Computed properties of Mg3Y2P4 (P-43m)

Mg3Y2P4 was built from Mg3Y2As4 (P-43m; itself a randomly generated crystal) by replacing As by P.

The geometry is from r2SCAN (VASP, 450 eV cutoff) under symmetry constraints. Single-point runs followed with the hybrid HSE06@PBE (GPAW). Values from PBE (VASP) and the machine-learned potential MACE-MPA-0 follow a separate relaxation.

Computing times, on virtual CPUs of a shared server
Method | k-points | One run
r2SCAN (VASP) | 4×4×4 | not given
r2SCAN (GPAW) | 4×4×4 | 12 min on 4 CPUs
PBE (VASP) | 4×4×4 | not given
mBJ (VASP) | 4×4×4 | not given
HSE06@PBE (GPAW) | 3×3×3 | 2.1 min on 2 CPUs
MACE-MPA-0 | n/a | under 1 s on 1 CPU
One run is the wall time to compute the 9-atom cell from scratch, at fixed geometry with those k-points, plus any analysis of its bands, orbitals and charges, which differs between methods.

The HSE06@PBE k-mesh misses a band edge, which was reached by a step of 0.23 eV along the r2SCAN bands. The formation energy's elemental references include orthorhombic P.

Band gap (eV): r2SCAN gives 1.70, HSE06@PBE gives 2.13, PBE gives 1.43
Formation energy (eV/atom): r2SCAN gives −0.931, PBE gives −0.788, MACE-MPA-0 gives −0.706
Volume per atom (Å³): r2SCAN gives 26.75, PBE gives 26.96, MACE-MPA-0 gives 26.41
Bulk modulus (GPa): MACE-MPA-0 gives 60
Harmonic-mean electron mass (m_e): r2SCAN gives 0.440, PBE gives 0.448
Harmonic-mean hole mass (m_e): r2SCAN gives 0.59, PBE gives 0.57

In r2SCAN the gap is indirect; the valence edge is mainly P p; the conduction edge is mainly Y d.

At 0 K, MACE-MPA-0 finds no imaginary vibration in a supercell of 72 atoms.

data_Mg3Y2P4
_symmetry_space_group_name_H-M 'P-43m'
_symmetry_Int_Tables_number 215
_cell_length_a 6.221
_cell_length_b 6.221
_cell_length_c 6.221
_cell_angle_alpha 90
_cell_angle_beta 90
_cell_angle_gamma 90
loop_
_atom_site_label
_atom_site_fract_x
_atom_site_fract_y
_atom_site_fract_z
Mg1 0 0 0.5
P1 0.2432 0.2432 0.2432
Y1 0 0 0
Y2 0.5 0.5 0.5